Relaxed structures from a DFT study of these cases:
- the reaction Zr* + 4 F* + CO(g) → Zr vacancy + ZrF4(CO)(g) at a top Zr atom (originally bonded to 6 F) on β-ZrF4(100)
- the etch reaction ZrF4(s) + CO(g) → ZrF4(CO)(g) of bulk ZrF4 (C2/c)
- the reaction Zr* + 4 F* → Zr vacancy + ZrF4(g) at a top Zr atom (originally bonded to 6 F) on β-ZrF4(100)
- the reaction Zr(CO)* + 4 F* → Zr vacancy + ZrF4(CO)(g) at a top Zr atom (originally bonded to 6 F) on β-ZrF4(100)
- the reaction Zr* + CO(g) → Zr(CO)* at a top Zr atom (originally bonded to 6 F) on β-ZrF4(100)
- a top Zr atom (originally bonded to 6 F) carrying 1 CO on β-ZrF4(100)

They can include metastable forms and reference structures, such as a clean host or a free molecule. Learned potentials proposed many of the starting structures, and made any amorphous part.

A slab (128 F and 32 Zr atoms), relaxed in r2SCAN+rVV10 with the first 54 atoms held:
160
Lattice="12.5928 0 0 3.1541 12.1914 0 0 0 32.5" pbc="T T F"
F 8.293 0.229 6.013
F 3.203 1.425 6
F 3.574 6.325 6.014
F 11.076 7.521 6
F 10.513 4.226 6.604
F 6.764 6.041 6.618
F 5.794 10.322 6.604
F 14.638 12.137 6.618
F 1.495 4.386 6.896
F 9.369 10.482 6.896
F 5.878 0.895 7.079
F 13.751 6.991 7.079
F 4.005 3.724 7.285
F 11.879 9.819 7.285
Zr 4.113 1.719 7.613
Zr 2.83 5.574 7.57
Zr 11.987 7.815 7.613
Zr 10.704 11.67 7.57
F 10.845 2.102 8.087
F 6.126 8.197 8.088
F 8.74 5.354 8.188
F 4.021 11.45 8.188
F 11.486 5.972 8.32
F 6.767 12.068 8.32
F 4.787 5.819 8.4
F 12.66 11.915 8.4
Zr 11.532 0.152 8.48
Zr 10.416 4.125 8.471
Zr 6.812 6.248 8.48
Zr 5.697 10.221 8.471
F 7.436 0.999 9.049
F 2.662 2.151 9
F 2.717 7.094 9.049
F 10.536 8.247 9.001
F 0.376 1.393 9.327
F 5.309 2.244 9.284
F 8.855 3.015 9.265
F 12.305 3.808 9.312
F 6.688 4.335 9.289
F 8.249 7.488 9.327
F 13.182 8.34 9.285
F 4.135 9.111 9.265
F 7.586 9.904 9.312
F 14.561 10.431 9.289
F 2.225 4.56 9.396
F 10.1 10.656 9.396
F 10.72 0.757 10.428
Zr 7.088 2.545 10.386
Zr 1.327 2.974 10.4
F 10.132 5.055 10.414
F 6.001 6.853 10.428
Zr 2.369 8.641 10.386
Zr 9.201 9.069 10.4
F 5.413 11.15 10.414
F 6.208 0.953 11.438
F 1.831 1.192 11.447
F 14.08 7.049 11.438
F 9.704 7.288 11.448
F 8.64 1.645 11.491
F 3.09 3.34 11.5
F 8.029 4.055 11.46
F 13.39 4.644 11.537
F 3.921 7.741 11.491
F 10.964 9.436 11.499
F 3.31 10.151 11.46
F 8.671 10.739 11.538
F 12.281 2.461 11.565
F 5.624 3.476 11.557
F 7.561 8.557 11.564
F 13.497 9.572 11.557
Zr 9.381 5.39 12.344
Zr 4.662 11.486 12.344
F 12.213 0.098 12.363
Zr 10.607 1.465 12.367
F 10.29 3.488 12.39
F 7.493 6.194 12.364
Zr 5.888 7.561 12.367
F 5.571 9.583 12.39
F 5.089 5.686 12.747
F 12.962 11.783 12.747
F 11.388 5.684 12.773
F 6.668 11.78 12.771
F 2.688 5.174 13.131
F 10.562 11.271 13.13
F 4.607 1.788 13.155
Zr 4.302 3.818 13.178
Zr 13.402 5.988 13.154
F 12.481 7.885 13.158
Zr 12.176 9.914 13.177
Zr 8.682 12.084 13.154
F 1.508 0.662 13.962
F 6.911 1.262 13.958
F 9.302 1.79 13.983
F 13.084 4.036 14.028
F 8.615 4.336 14.022
F 9.381 6.756 13.963
F 2.193 7.359 13.955
F 4.584 7.886 13.984
F 8.363 10.136 14.029
F 3.896 10.432 14.021
F 11.804 1.856 14.083
F 2.674 2.843 14.064
F 6.22 3.655 14.073
F 7.086 7.953 14.082
F 10.543 8.94 14.059
F 14.095 9.752 14.072
F 4.869 0.181 15.092
Zr 0.973 2.311 15.135
Zr 7.819 2.722 15.122
F 4.167 4.631 15.107
F 12.747 6.272 15.092
Zr 8.847 8.407 15.135
Zr 3.099 8.817 15.121
F 12.039 10.725 15.107
F 9.58 3.193 16.125
F 4.86 9.29 16.123
F 0.233 0.663 16.234
F 8.222 0.949 16.21
F 2.603 1.475 16.235
F 6.05 2.197 16.194
F 8.11 6.76 16.236
F 3.502 7.046 16.21
F 10.481 7.57 16.229
F 13.921 8.293 16.191
F 1.87 3.906 16.254
F 9.744 9.999 16.255
F 12.156 3.036 16.471
F 7.357 4.221 16.52
F 7.436 9.132 16.47
F 15.229 10.316 16.52
Zr 4.488 1.117 17.04
Zr 12.363 7.212 17.041
Zr 3.336 5.137 17.05
F 11.441 5.358 17.12
Zr 11.209 11.232 17.05
F 6.721 11.454 17.12
F 5.392 5.709 17.203
F 13.265 11.806 17.202
F 4.106 3.207 17.331
F 11.979 9.302 17.333
F 14.078 6.061 17.434
F 9.358 12.155 17.431
Zr 7.303 5.734 17.908
Zr 5.993 9.622 17.949
Zr 15.175 11.829 17.908
Zr 10.714 3.526 17.951
F 9.217 5.127 18.233
F 4.497 11.223 18.234
F 11.666 1.552 18.439
F 6.947 7.649 18.438
F 9.229 2.532 18.626
F 4.508 8.627 18.623
F 4.276 1.121 18.903
F 3.457 5.203 18.918
F 12.148 7.217 18.903
F 11.329 11.301 18.918
F 11.633 4.053 19.505
F 6.793 4.941 19.529
F 6.912 10.147 19.505
F 14.663 11.027 19.524

A slab (1 C, 128 F, 1 O and 32 Zr atoms), relaxed in r2SCAN+rVV10 with the first 54 atoms held:
162
Lattice="12.5928 0 0 3.1541 12.1914 0 0 0 32.5" pbc="T T F"
F 8.293 0.229 6.013
F 3.203 1.425 6
F 3.574 6.325 6.014
F 11.076 7.521 6
F 10.513 4.226 6.604
F 6.764 6.041 6.618
F 5.794 10.322 6.604
F 14.638 12.137 6.618
F 1.495 4.386 6.896
F 9.369 10.482 6.896
F 5.878 0.895 7.079
F 13.751 6.991 7.079
F 4.005 3.724 7.285
F 11.879 9.819 7.285
Zr 4.113 1.719 7.613
Zr 2.83 5.574 7.57
Zr 11.987 7.815 7.613
Zr 10.704 11.67 7.57
F 10.845 2.102 8.087
F 6.126 8.197 8.088
F 8.74 5.354 8.188
F 4.021 11.45 8.188
F 11.486 5.972 8.32
F 6.767 12.068 8.32
F 4.787 5.819 8.4
F 12.66 11.915 8.4
Zr 11.532 0.152 8.48
Zr 10.416 4.125 8.471
Zr 6.812 6.248 8.48
Zr 5.697 10.221 8.471
F 7.436 0.999 9.049
F 2.662 2.151 9
F 2.717 7.094 9.049
F 10.536 8.247 9.001
F 0.376 1.393 9.327
F 5.309 2.244 9.284
F 8.855 3.015 9.265
F 12.305 3.808 9.312
F 6.688 4.335 9.289
F 8.249 7.488 9.327
F 13.182 8.34 9.285
F 4.135 9.111 9.265
F 7.586 9.904 9.312
F 14.561 10.431 9.289
F 2.225 4.56 9.396
F 10.1 10.656 9.396
F 10.72 0.757 10.428
Zr 7.088 2.545 10.386
Zr 1.327 2.974 10.4
F 10.132 5.055 10.414
F 6.001 6.853 10.428
Zr 2.369 8.641 10.386
Zr 9.201 9.069 10.4
F 5.413 11.15 10.414
F 1.831 1.195 11.45
F 14.082 7.046 11.434
F 9.702 7.286 11.449
F 6.21 0.959 11.451
F 8.642 1.644 11.489
F 3.093 3.345 11.499
F 8.029 4.053 11.461
F 13.397 4.641 11.541
F 3.92 7.739 11.486
F 10.964 9.431 11.493
F 3.311 10.154 11.458
F 8.663 10.743 11.533
F 12.281 2.461 11.568
F 5.624 3.475 11.559
F 7.56 8.557 11.561
F 13.501 9.57 11.559
Zr 9.381 5.387 12.345
Zr 4.66 11.488 12.346
F 12.21 0.099 12.366
Zr 10.607 1.462 12.367
F 10.29 3.484 12.395
F 7.493 6.192 12.364
Zr 5.886 7.562 12.365
F 5.571 9.587 12.387
F 12.962 11.78 12.744
F 5.095 5.683 12.753
F 11.39 5.682 12.769
F 6.664 11.785 12.777
F 2.692 5.184 13.143
F 12.475 7.884 13.142
F 10.559 11.265 13.11
F 4.612 1.788 13.172
Zr 4.304 3.818 13.178
Zr 13.404 5.995 13.151
Zr 12.172 9.913 13.174
Zr 8.678 12.076 13.157
F 1.494 0.663 13.973
F 6.911 1.228 13.994
F 9.291 1.773 13.978
F 2.659 2.851 14.041
F 13.073 4.054 14.034
F 8.615 4.324 14.027
F 9.382 6.745 13.961
F 2.182 7.376 13.955
F 4.574 7.889 13.97
F 8.368 10.134 14.026
F 3.891 10.435 14.016
F 11.8 1.855 14.097
F 6.233 3.635 14.073
F 7.084 7.962 14.071
F 10.54 8.93 14.054
F 14.082 9.759 14.083
F 4.856 0.169 15.099
Zr 0.972 2.332 15.136
Zr 7.819 2.705 15.125
F 4.186 4.612 15.11
F 12.749 6.299 15.09
Zr 8.846 8.396 15.131
Zr 3.1 8.828 15.127
F 12.011 10.719 15.101
F 9.616 3.163 16.087
F 4.878 9.266 16.099
F 2.625 1.495 16.217
F 6.062 2.19 16.206
F 1.895 3.922 16.241
F 8.063 6.754 16.193
F 3.507 7.034 16.186
F 10.467 7.545 16.228
F 13.933 8.317 16.22
F 0.291 0.692 16.297
F 8.259 0.945 16.256
F 9.739 9.987 16.254
F 12.191 3.053 16.487
F 7.412 4.203 16.544
F 7.44 9.136 16.461
F 2.676 10.347 16.509
Zr 4.487 1.105 17.039
Zr 12.369 7.214 17.037
Zr 3.354 5.14 17.054
F 11.472 5.349 17.091
Zr 11.203 11.211 17.059
F 6.696 11.455 17.144
F 5.41 5.707 17.214
F 13.264 11.602 17.223
F 4.119 3.204 17.34
F 14.094 6.071 17.429
F 11.938 9.265 17.352
F 9.348 12.148 17.433
Zr 10.639 3.59 17.908
Zr 7.329 5.738 17.916
Zr 5.992 9.567 17.939
Zr 15.178 11.871 17.916
F 11.137 1.514 18.161
F 9.294 5.335 18.21
F 4.453 11.028 18.216
F 7.049 7.653 18.454
F 4.579 8.434 18.561
F 9.025 2.892 18.677
F 4.229 1.118 18.903
F 3.451 5.185 18.925
F 12.146 7.169 18.901
F 11.29 11.284 18.931
C 0.932 1.241 19.373
F 11.804 3.818 19.388
F 6.834 4.954 19.545
F 6.839 10.131 19.527
F 14.71 11.21 19.613
O 1.546 1.878 20.056

A slab (1 C, 128 F, 1 O and 32 Zr atoms), relaxed in r2SCAN+rVV10 with the first 54 atoms held:
162
Lattice="12.5928 0 0 3.1541 12.1914 0 0 0 32.5" pbc="T T F"
F 8.293 0.229 6.013
F 3.203 1.425 6
F 3.574 6.325 6.014
F 11.076 7.521 6
F 10.513 4.226 6.604
F 6.764 6.041 6.618
F 5.794 10.322 6.604
F 14.638 12.137 6.618
F 1.495 4.386 6.896
F 9.369 10.482 6.896
F 5.878 0.895 7.079
F 13.751 6.991 7.079
F 4.005 3.724 7.285
F 11.879 9.819 7.285
Zr 4.113 1.719 7.613
Zr 2.83 5.574 7.57
Zr 11.987 7.815 7.613
Zr 10.704 11.67 7.57
F 10.845 2.102 8.087
F 6.126 8.197 8.088
F 8.74 5.354 8.188
F 4.021 11.45 8.188
F 11.486 5.972 8.32
F 6.767 12.068 8.32
F 4.787 5.819 8.4
F 12.66 11.915 8.4
Zr 11.532 0.152 8.48
Zr 10.416 4.125 8.471
Zr 6.812 6.248 8.48
Zr 5.697 10.221 8.471
F 7.436 0.999 9.049
F 2.662 2.151 9
F 2.717 7.094 9.049
F 10.536 8.247 9.001
F 0.376 1.393 9.327
F 5.309 2.244 9.284
F 8.855 3.015 9.265
F 12.305 3.808 9.312
F 6.688 4.335 9.289
F 8.249 7.488 9.327
F 13.182 8.34 9.285
F 4.135 9.111 9.265
F 7.586 9.904 9.312
F 14.561 10.431 9.289
F 2.225 4.56 9.396
F 10.1 10.656 9.396
F 10.72 0.757 10.428
Zr 7.088 2.545 10.386
Zr 1.327 2.974 10.4
F 10.132 5.055 10.414
F 6.001 6.853 10.428
Zr 2.369 8.641 10.386
Zr 9.201 9.069 10.4
F 5.413 11.15 10.414
F 1.831 1.195 11.45
F 14.082 7.046 11.434
F 9.702 7.286 11.449
F 6.211 0.959 11.451
F 8.642 1.644 11.489
F 3.093 3.344 11.499
F 8.029 4.053 11.462
F 13.396 4.642 11.54
F 3.92 7.739 11.486
F 10.965 9.431 11.491
F 3.311 10.154 11.458
F 8.663 10.743 11.534
F 12.281 2.462 11.568
F 5.624 3.476 11.558
F 7.56 8.557 11.562
F 13.5 9.57 11.559
Zr 9.38 5.387 12.345
Zr 4.66 11.489 12.345
F 12.21 0.1 12.366
Zr 10.607 1.462 12.368
F 10.289 3.484 12.396
F 7.493 6.192 12.365
Zr 5.885 7.562 12.365
F 5.571 9.587 12.387
F 12.962 11.78 12.745
F 5.095 5.684 12.752
F 11.389 5.682 12.771
F 6.664 11.785 12.776
F 2.692 5.183 13.143
F 12.474 7.884 13.145
F 10.559 11.265 13.108
F 4.614 1.788 13.169
Zr 4.305 3.818 13.178
Zr 13.404 5.995 13.151
Zr 12.171 9.913 13.174
Zr 8.678 12.076 13.158
F 1.495 0.663 13.973
F 6.91 1.225 13.999
F 9.291 1.773 13.979
F 2.663 2.849 14.046
F 13.075 4.051 14.031
F 8.616 4.324 14.028
F 9.382 6.744 13.961
F 2.182 7.376 13.955
F 4.574 7.889 13.969
F 8.367 10.136 14.029
F 3.89 10.436 14.016
F 11.799 1.855 14.098
F 6.233 3.633 14.074
F 7.084 7.962 14.07
F 10.538 8.931 14.051
F 14.081 9.759 14.082
F 4.85 0.172 15.098
Zr 0.972 2.332 15.137
Zr 7.82 2.704 15.127
F 4.188 4.615 15.108
F 12.751 6.295 15.091
Zr 8.845 8.396 15.131
Zr 3.099 8.829 15.126
F 12.008 10.717 15.101
F 9.616 3.163 16.09
F 4.877 9.269 16.098
F 2.62 1.496 16.225
F 6.063 2.19 16.209
F 1.896 3.925 16.239
F 8.064 6.754 16.194
F 3.506 7.037 16.186
F 10.469 7.545 16.225
F 13.931 8.317 16.217
F 0.286 0.691 16.294
F 8.26 0.945 16.259
F 9.738 9.985 16.255
F 12.194 3.054 16.488
F 7.412 4.203 16.547
F 7.439 9.137 16.461
F 15.266 10.345 16.509
Zr 4.487 1.106 17.04
Zr 12.369 7.213 17.036
Zr 3.355 5.143 17.051
F 11.47 5.349 17.092
Zr 11.202 11.21 17.06
F 6.696 11.456 17.149
F 5.411 5.71 17.21
F 13.262 11.598 17.225
F 4.118 3.205 17.337
F 14.094 6.073 17.429
F 11.937 9.263 17.354
F 9.347 12.146 17.43
Zr 10.64 3.59 17.91
Zr 7.328 5.739 17.918
Zr 5.99 9.566 17.939
Zr 15.176 11.871 17.914
F 11.133 1.513 18.156
F 9.292 5.335 18.215
F 4.449 11.025 18.214
F 7.05 7.655 18.455
F 4.578 8.43 18.557
F 9.029 2.895 18.685
F 4.239 1.121 18.905
F 3.451 5.185 18.923
F 12.146 7.167 18.9
F 11.287 11.283 18.932
C 0.937 1.238 19.362
F 11.817 3.811 19.381
F 6.821 4.958 19.544
F 6.827 10.135 19.531
F 14.709 11.221 19.616
O 1.567 1.866 20.039

A slab (124 F and 31 Zr atoms), relaxed in r2SCAN+rVV10 with the first 54 atoms held:
155
Lattice="12.5928 0 0 3.1541 12.1914 0 0 0 32.5" pbc="T T F"
F 8.293 0.229 6.013
F 3.203 1.425 6
F 3.574 6.325 6.014
F 11.076 7.521 6
F 10.513 4.226 6.604
F 6.764 6.041 6.618
F 5.794 10.322 6.604
F 14.638 12.137 6.618
F 1.495 4.386 6.896
F 9.369 10.482 6.896
F 5.878 0.895 7.079
F 13.751 6.991 7.079
F 4.005 3.724 7.285
F 11.879 9.819 7.285
Zr 4.113 1.719 7.613
Zr 2.83 5.574 7.57
Zr 11.987 7.815 7.613
Zr 10.704 11.67 7.57
F 10.845 2.102 8.087
F 6.126 8.197 8.088
F 8.74 5.354 8.188
F 4.021 11.45 8.188
F 11.486 5.972 8.32
F 6.767 12.068 8.32
F 4.787 5.819 8.4
F 12.66 11.915 8.4
Zr 11.532 0.152 8.48
Zr 10.416 4.125 8.471
Zr 6.812 6.248 8.48
Zr 5.697 10.221 8.471
F 7.436 0.999 9.049
F 2.662 2.151 9
F 2.717 7.094 9.049
F 10.536 8.247 9.001
F 0.376 1.393 9.327
F 5.309 2.244 9.284
F 8.855 3.015 9.265
F 12.305 3.808 9.312
F 6.688 4.335 9.289
F 8.249 7.488 9.327
F 13.182 8.34 9.285
F 4.135 9.111 9.265
F 7.586 9.904 9.312
F 14.561 10.431 9.289
F 2.225 4.56 9.396
F 10.1 10.656 9.396
F 10.72 0.757 10.428
Zr 7.088 2.545 10.386
Zr 1.327 2.974 10.4
F 10.132 5.055 10.414
F 6.001 6.853 10.428
Zr 2.369 8.641 10.386
Zr 9.201 9.069 10.4
F 5.413 11.15 10.414
F 14.093 7.039 11.416
F 9.711 7.279 11.43
F 3.295 10.168 11.45
F 6.238 0.971 11.492
F 1.826 1.197 11.489
F 8.651 1.637 11.473
F 3.105 3.336 11.485
F 5.624 3.486 11.542
F 8.03 4.041 11.468
F 13.416 4.633 11.545
F 3.909 7.745 11.496
F 10.937 9.433 11.519
F 13.475 9.577 11.527
F 8.653 10.767 11.537
F 12.285 2.457 11.584
F 7.575 8.553 11.554
Zr 9.386 5.385 12.341
F 5.58 9.586 12.325
Zr 4.654 11.471 12.347
F 12.207 0.105 12.393
Zr 10.596 1.458 12.366
F 10.29 3.473 12.394
F 7.496 6.185 12.367
Zr 5.878 7.568 12.381
F 11.403 5.658 12.747
F 12.957 11.78 12.734
F 5.092 5.681 12.76
F 6.642 11.782 12.829
Zr 13.418 6.032 13.138
F 12.444 7.874 13.06
F 10.572 11.262 13.131
F 4.633 1.782 13.176
Zr 4.323 3.816 13.156
F 2.687 5.162 13.154
Zr 12.18 9.91 13.17
Zr 8.675 12.061 13.181
F 9.43 6.767 13.92
F 9.251 1.769 13.957
F 2.664 2.805 13.99
F 13.043 4.048 14.019
F 8.639 4.33 14.041
F 2.166 7.374 13.979
F 4.614 7.919 13.999
F 7.118 7.995 14.014
F 14.034 9.731 14.03
F 8.437 10.137 14.037
F 3.945 10.405 13.988
F 1.427 0.632 14.063
F 6.874 1.153 14.129
F 11.778 1.85 14.144
F 6.262 3.596 14.056
F 10.645 8.954 14.198
F 4.736 0.157 15.13
Zr 0.991 2.377 15.053
F 4.172 4.53 15.085
F 12.698 6.305 15.052
Zr 7.831 2.717 15.161
Zr 8.841 8.338 15.15
Zr 3.076 8.897 15.222
F 12.072 10.847 15.166
F 9.687 3.119 16.073
F 7.965 6.695 16.074
F 1.831 3.959 16.162
F 3.501 7.029 16.23
F 13.884 8.289 16.24
F 8.297 0.944 16.306
F 2.416 1.442 16.278
F 6.026 2.177 16.263
F 10.421 7.448 16.256
F 4.812 9.21 16.346
F 9.672 9.913 16.313
F 15.204 10.427 16.269
F 7.397 9.117 16.355
F 7.472 4.171 16.549
F 12.311 2.495 16.657
Zr 4.409 1.116 17.028
Zr 3.367 5.139 17.039
F 11.508 5.22 17.02
Zr 12.338 7.17 17.027
Zr 11.121 11.191 16.97
F 5.405 5.489 17.141
F 6.503 11.492 17.218
F 3.97 3.128 17.321
F 11.892 9.274 17.304
F 14.066 6.047 17.415
F 9.312 12.09 17.403
Zr 10.789 3.423 17.889
Zr 7.386 5.788 17.965
Zr 6.129 9.596 17.998
F 6.189 7.567 18.26
F 10.116 1.735 18.423
F 9.167 4.53 18.374
F 8.674 7.055 18.584
F 11.803 11.511 18.673
F 4.364 1.073 18.897
F 3.446 5.221 18.907
F 12.091 7.123 18.88
F 7.614 9.886 19.133
F 4.625 10.008 19.061
F 12.014 3.705 19.294
F 6.716 4.959 19.517

A slab (124 F and 31 Zr atoms), relaxed in r2SCAN+rVV10 with the first 54 atoms held:
155
Lattice="12.5928 0 0 3.1541 12.1914 0 0 0 32.5" pbc="T T F"
F 8.293 0.229 6.013
F 3.203 1.425 6
F 3.574 6.325 6.014
F 11.076 7.521 6
F 10.513 4.226 6.604
F 6.764 6.041 6.618
F 5.794 10.322 6.604
F 14.638 12.137 6.618
F 1.495 4.386 6.896
F 9.369 10.482 6.896
F 5.878 0.895 7.079
F 13.751 6.991 7.079
F 4.005 3.724 7.285
F 11.879 9.819 7.285
Zr 4.113 1.719 7.613
Zr 2.83 5.574 7.57
Zr 11.987 7.815 7.613
Zr 10.704 11.67 7.57
F 10.845 2.102 8.087
F 6.126 8.197 8.088
F 8.74 5.354 8.188
F 4.021 11.45 8.188
F 11.486 5.972 8.32
F 6.767 12.068 8.32
F 4.787 5.819 8.4
F 12.66 11.915 8.4
Zr 11.532 0.152 8.48
Zr 10.416 4.125 8.471
Zr 6.812 6.248 8.48
Zr 5.697 10.221 8.471
F 7.436 0.999 9.049
F 2.662 2.151 9
F 2.717 7.094 9.049
F 10.536 8.247 9.001
F 0.376 1.393 9.327
F 5.309 2.244 9.284
F 8.855 3.015 9.265
F 12.305 3.808 9.312
F 6.688 4.335 9.289
F 8.249 7.488 9.327
F 13.182 8.34 9.285
F 4.135 9.111 9.265
F 7.586 9.904 9.312
F 14.561 10.431 9.289
F 2.225 4.56 9.396
F 10.1 10.656 9.396
F 10.72 0.757 10.428
Zr 7.088 2.545 10.386
Zr 1.327 2.974 10.4
F 10.132 5.055 10.414
F 6.001 6.853 10.428
Zr 2.369 8.641 10.386
Zr 9.201 9.069 10.4
F 5.413 11.15 10.414
F 1.842 1.188 11.447
F 3.135 3.345 11.422
F 14.098 7.043 11.415
F 9.71 7.302 11.429
F 6.183 0.978 11.48
F 8.637 1.63 11.488
F 8.033 4.042 11.46
F 3.924 7.745 11.524
F 7.536 8.578 11.529
F 10.959 9.446 11.528
F 3.318 10.141 11.473
F 8.696 10.756 11.532
F 12.278 2.454 11.55
F 5.627 3.458 11.579
F 13.395 4.62 11.568
F 13.517 9.601 11.575
Zr 9.385 5.397 12.329
F 7.51 6.196 12.304
Zr 4.67 11.488 12.349
F 12.217 0.09 12.358
Zr 10.612 1.475 12.374
F 10.295 3.496 12.376
Zr 5.894 7.552 12.359
F 5.558 9.586 12.438
F 11.385 5.695 12.747
F 5.113 5.689 12.805
F 6.696 11.767 12.794
F 12.99 11.786 12.785
F 12.469 7.898 13.042
F 2.71 5.235 13.072
F 10.589 11.28 13.142
Zr 4.258 3.8 13.158
Zr 13.385 5.993 13.157
Zr 12.18 9.922 13.175
Zr 8.698 12.079 13.183
F 4.584 1.775 13.306
F 2.477 2.884 13.798
F 9.425 6.819 13.918
F 2.179 7.375 13.949
F 1.514 0.58 13.956
F 6.925 1.27 13.991
F 9.305 1.83 13.979
F 11.849 1.897 14.048
F 8.622 4.389 14.008
F 7.107 7.937 13.995
F 8.449 10.075 13.955
F 6.215 3.669 14.075
F 4.632 7.9 14.066
F 3.85 10.387 14.081
F 13.064 4.239 14.176
F 10.687 8.988 14.246
F 14.029 9.724 14.197
Zr 7.808 2.788 15.125
F 4.066 4.445 15.103
F 12.693 6.543 15.087
Zr 3.106 8.758 15.111
F 5.063 0.038 15.197
Zr 1.003 2.268 15.169
Zr 8.831 8.383 15.154
F 12.07 10.922 15.15
F 2.959 1.568 15.854
F 9.57 3.221 16.098
F 7.97 6.782 16.116
F 3.531 6.956 16.142
F 7.235 9.194 16.21
F 8.268 0.982 16.253
F 6.08 2.208 16.254
F 10.409 7.58 16.309
F 9.599 9.998 16.336
F 0.568 0.84 16.358
F 12.101 3.101 16.413
F 1.895 3.771 16.367
F 14.123 8.501 16.425
F 7.402 4.28 16.496
F 4.396 9.439 16.521
Zr 11.107 11.265 16.938
Zr 4.507 1.137 17.061
Zr 3.354 5.086 17.084
Zr 12.376 7.298 17.059
F 6.483 11.557 17.121
F 5.361 5.521 17.152
F 11.39 5.506 17.244
F 11.931 9.361 17.204
F 14.055 6.062 17.278
F 4.102 3.159 17.498
F 9.375 12.161 17.58
Zr 10.751 3.548 17.877
Zr 7.333 5.837 17.971
Zr 6.127 9.7 17.962
F 6.128 7.669 18.144
F 10.141 1.818 18.351
F 9.063 4.581 18.389
F 8.585 7.114 18.645
F 11.927 11.548 18.586
F 4.219 1.022 18.914
F 3.367 5.326 18.94
F 12.379 7.382 18.927
F 7.677 9.933 19.003
F 4.737 10.137 19.157
F 11.989 3.752 19.288
F 6.614 5.073 19.534

A slab (124 F and 31 Zr atoms), relaxed in r2SCAN+rVV10 with the first 54 atoms held:
155
Lattice="12.5928 0 0 3.1541 12.1914 0 0 0 32.5" pbc="T T F"
F 8.293 0.229 6.013
F 3.203 1.425 6
F 3.574 6.325 6.014
F 11.076 7.521 6
F 10.513 4.226 6.604
F 6.764 6.041 6.618
F 5.794 10.322 6.604
F 14.638 12.137 6.618
F 1.495 4.386 6.896
F 9.369 10.482 6.896
F 5.878 0.895 7.079
F 13.751 6.991 7.079
F 4.005 3.724 7.285
F 11.879 9.819 7.285
Zr 4.113 1.719 7.613
Zr 2.83 5.574 7.57
Zr 11.987 7.815 7.613
Zr 10.704 11.67 7.57
F 10.845 2.102 8.087
F 6.126 8.197 8.088
F 8.74 5.354 8.188
F 4.021 11.45 8.188
F 11.486 5.972 8.32
F 6.767 12.068 8.32
F 4.787 5.819 8.4
F 12.66 11.915 8.4
Zr 11.532 0.152 8.48
Zr 10.416 4.125 8.471
Zr 6.812 6.248 8.48
Zr 5.697 10.221 8.471
F 7.436 0.999 9.049
F 2.662 2.151 9
F 2.717 7.094 9.049
F 10.536 8.247 9.001
F 0.376 1.393 9.327
F 5.309 2.244 9.284
F 8.855 3.015 9.265
F 12.305 3.808 9.312
F 6.688 4.335 9.289
F 8.249 7.488 9.327
F 13.182 8.34 9.285
F 4.135 9.111 9.265
F 7.586 9.904 9.312
F 14.561 10.431 9.289
F 2.225 4.56 9.396
F 10.1 10.656 9.396
F 10.72 0.757 10.428
Zr 7.088 2.545 10.386
Zr 1.327 2.974 10.4
F 10.132 5.055 10.414
F 6.001 6.853 10.428
Zr 2.369 8.641 10.386
Zr 9.201 9.069 10.4
F 5.413 11.15 10.414
F 14.023 7.021 11.366
F 11.017 9.422 11.419
F 6.232 0.978 11.464
F 1.837 1.199 11.483
F 8.658 1.628 11.468
F 3.091 3.378 11.474
F 5.618 3.535 11.511
F 8.045 4.027 11.464
F 13.396 4.628 11.548
F 9.686 7.298 11.473
F 3.911 7.739 11.513
F 7.532 8.563 11.523
F 3.318 10.159 11.459
F 12.292 2.447 11.582
F 13.542 9.532 11.616
F 8.653 10.723 11.56
F 7.483 6.167 12.325
Zr 4.656 11.487 12.346
F 12.215 0.103 12.375
Zr 10.586 1.457 12.372
F 10.32 3.482 12.398
Zr 9.378 5.374 12.366
Zr 5.909 7.562 12.363
F 5.558 9.587 12.398
F 5.083 5.713 12.817
F 11.401 5.711 12.785
F 6.638 11.787 12.765
F 12.998 11.756 12.763
F 10.579 11.323 12.977
F 4.604 1.798 13.062
Zr 4.327 3.81 13.147
Zr 13.417 6.024 13.105
F 2.677 5.177 13.201
F 12.463 7.899 13.229
Zr 12.116 9.924 13.156
Zr 8.661 12.087 13.181
F 2.272 7.5 13.685
F 10.378 8.937 13.836
F 9.225 1.746 13.94
F 2.62 2.804 13.934
F 6.256 3.565 14
F 12.998 4.075 14.023
F 8.627 4.285 13.997
F 9.346 6.671 14
F 7.182 7.971 13.989
F 1.423 0.616 14.063
F 11.776 1.838 14.131
F 4.7 7.941 14.071
F 3.885 10.414 14.059
F 6.826 1.127 14.162
F 14.04 9.795 14.203
F 8.406 10.281 14.15
F 4.565 0.323 15.039
Zr 3.071 8.767 15.043
Zr 0.982 2.393 15.052
F 4.167 4.397 15.102
F 13.115 6.355 15.1
F 11.828 10.618 15.056
Zr 7.814 2.703 15.19
Zr 8.885 8.39 15.16
F 10.724 7.505 15.942
F 9.71 3.114 16.034
F 3.457 6.887 15.975
F 1.796 3.988 16.168
F 7.237 9.181 16.185
F 8.205 1.015 16.334
F 2.378 1.489 16.277
F 5.973 2.302 16.259
F 7.526 4.28 16.431
F 8.255 6.891 16.434
F 14.12 8.451 16.361
F 9.739 9.776 16.391
F 4.362 9.392 16.481
F 12.275 2.479 16.633
F 11.609 5.242 16.815
Zr 4.427 1.116 17.011
Zr 3.382 5.098 17.043
F 5.402 5.494 17.025
Zr 12.441 7.185 17.025
Zr 11.269 11.187 17.133
F 6.435 11.511 17.15
F 13.14 11.533 17.189
F 9.24 12.098 17.154
F 3.912 3.126 17.419
F 11.977 9.165 17.416
F 14.163 6.114 17.514
Zr 10.791 3.54 17.814
Zr 6.117 9.631 17.933
Zr 7.292 5.758 18.028
F 6.076 7.595 18.047
F 9.276 4.84 18.193
F 9.898 2.059 18.578
F 11.924 6.923 18.804
F 4.36 0.985 18.879
F 3.595 5.347 18.89
F 7.658 9.793 18.988
F 11.008 11.22 18.984
F 12.129 3.788 19.124
F 4.716 10.076 19.118
F 6.65 4.389 19.151
F 8.105 6.828 19.355
